Relaxed surfaces of Ca2BeSiGeO7 (P21)

Miller indices refer to the conventional cell with roughly a = 7.5 Å, b = 7.5 Å, c = 5.0 Å, beta = 90.2°. A slab's termination, or an adsorbate's site, needn't be the most stable one. Unless it was free, the lattice is the bulk crystal's, which may come from another functional.

A (001) slab (6 Be, 12 Ca, 6 Ge, 42 O and 6 Si atoms), relaxed in r2SCAN+rVV10:
72
Lattice="7.4624 0 0 0 7.4595 0 0 0 30.0346" pbc="T T F"
Ca 6.269 4.499 7.872
Ca 1.137 6.838 7.934
O 0.998 4.64 8.362
O 6.452 6.638 8.55
O 6.366 2.641 9.034
O 4.416 4.481 9.024
O 3.722 1.781 9.095
O 1.199 1.17 9.182
O 2.939 6.774 9.187
Si 2.658 0.795 9.825
Ge 4.805 2.942 9.801
Be 7.456 1.887 10.004
Be 3.752 5.616 9.998
Ge 1.168 4.468 10.089
Si 6.337 6.761 10.16
O 0.036 5.718 10.793
O 6.701 0.719 10.85
O 2.636 4.878 10.923
O 4.969 6.264 10.876
O 0.614 3.059 10.956
O 2.712 0.854 11.433
O 4.781 2.917 11.526
Ca 4.946 0.667 12.435
Ca 2.529 3.087 12.449
Ca 6.259 4.433 12.524
Ca 1.228 6.879 12.58
O 1.06 4.618 13.459
O 6.436 6.701 13.595
O 6.354 2.593 14.045
O 4.353 4.492 14.031
O 1.244 1.272 14.133
O 3.031 6.847 14.142
O 3.741 1.848 14.156
Si 2.635 0.803 14.837
Ge 4.878 3.045 14.86
Be 0.021 1.911 15.019
Be 3.753 5.666 15.015
Ge 1.147 4.531 15.175
Si 6.367 6.773 15.198
O 6.762 0.73 15.892
O 0.01 5.729 15.878
O 4.976 6.304 15.902
O 0.621 3.084 16.003
O 2.623 4.983 15.99
O 2.705 0.876 16.439
O 4.792 2.958 16.576
Ca 4.959 0.697 17.455
Ca 2.528 3.143 17.511
Ca 6.26 4.489 17.586
Ca 1.214 6.909 17.599
O 1.05 4.66 18.508
O 6.444 6.722 18.602
O 6.367 2.698 19.112
O 4.345 4.517 19.079
O 1.238 1.312 19.159
O 3.767 1.858 19.242
O 2.97 6.857 19.185
Si 2.606 0.815 19.875
Ge 4.899 3.109 19.946
Be 0.021 1.96 20.037
Be 3.724 5.689 20.031
Ge 1.074 4.634 20.234
Si 6.389 6.781 20.21
O 6.67 0.802 20.848
O 7.453 5.795 20.939
O 4.93 6.406 20.853
O 0.685 3.096 21.01
O 2.635 4.936 21.001
O 2.721 0.938 21.485
O 4.729 2.937 21.673
Ca 4.868 0.738 22.1
Ca 2.538 3.077 22.163

A (001) slab (8 Be, 16 Ca, 8 Ge, 56 O and 8 Si atoms), relaxed in r2SCAN+rVV10 with the first 40 atoms held:
96
Lattice="7.4624 0 0 0 7.4595 0 0 0 35.0786" pbc="T T F"
O 6.343 2.586 14.044
O 4.344 4.492 14.036
O 1.235 1.271 14.125
O 3.729 1.849 14.14
O 3.029 6.847 14.134
Si 2.627 0.802 14.826
Ge 4.866 3.039 14.857
Be 0.013 1.908 15.018
Be 3.745 5.668 15.017
Ge 1.135 4.537 15.178
Si 6.358 6.774 15.209
O 6.76 0.729 15.901
O 7.46 5.727 15.895
O 4.966 6.305 15.91
O 0.612 3.084 15.998
O 2.612 4.991 15.99
O 2.693 0.875 16.428
O 4.778 2.955 16.572
Ca 4.954 0.692 17.465
Ca 2.515 3.13 17.481
Ca 6.247 4.476 17.598
Ca 1.222 6.914 17.613
O 1.047 4.65 18.507
O 6.424 6.731 18.65
O 6.343 2.615 19.088
O 4.344 4.521 19.08
O 1.235 1.301 19.169
O 3.729 1.878 19.184
O 3.029 6.876 19.177
Si 2.627 0.831 19.87
Ge 4.866 3.068 19.901
Be 0.013 1.937 20.061
Be 3.745 5.697 20.061
Ge 1.135 4.566 20.222
Si 6.358 6.804 20.253
O 6.76 0.759 20.945
O 7.46 5.757 20.938
O 0.612 3.113 21.042
O 2.612 5.02 21.034
O 4.966 6.334 20.954
Ca 6.259 4.499 7.872
Ca 1.128 6.838 7.932
O 0.988 4.64 8.361
O 6.442 6.638 8.549
O 6.357 2.641 9.035
O 4.406 4.481 9.024
O 3.714 1.781 9.095
O 1.189 1.171 9.178
O 2.929 6.774 9.184
Si 2.648 0.795 9.822
Ge 4.796 2.943 9.801
Be 7.447 1.886 10.003
Be 3.742 5.617 9.998
Ge 1.157 4.467 10.088
Si 6.327 6.76 10.159
O 0.023 5.715 10.793
O 6.694 0.717 10.85
O 2.624 4.88 10.923
O 4.959 6.266 10.875
O 0.606 3.058 10.955
O 2.702 0.854 11.43
O 4.771 2.918 11.526
Ca 4.938 0.665 12.435
Ca 2.516 3.089 12.447
Ca 6.246 4.434 12.528
Ca 1.216 6.879 12.576
O 1.046 4.623 13.462
O 6.427 6.701 13.606
O 2.695 0.905 21.473
O 4.777 2.982 21.617
Ca 4.948 0.726 22.503
Ca 2.515 3.172 22.551
Ca 6.248 4.516 22.631
Ca 1.207 6.94 22.644
O 1.039 4.688 23.553
O 6.433 6.751 23.649
O 4.338 4.547 24.124
O 1.227 1.339 24.204
O 6.356 2.725 24.156
O 2.963 6.888 24.229
O 3.754 1.89 24.286
Si 2.596 0.845 24.92
Ge 4.888 3.138 24.991
Be 0.011 1.988 25.081
Be 3.715 5.719 25.075
Ge 1.064 4.662 25.278
Si 6.379 6.81 25.256
O 6.66 0.831 25.894
O 4.92 6.435 25.9
O 2.626 4.964 26.044
O 7.445 5.824 25.984
O 0.675 3.124 26.055
O 2.711 0.968 26.529
O 4.719 2.966 26.718
Ca 4.859 0.768 27.146
Ca 2.528 3.107 27.207
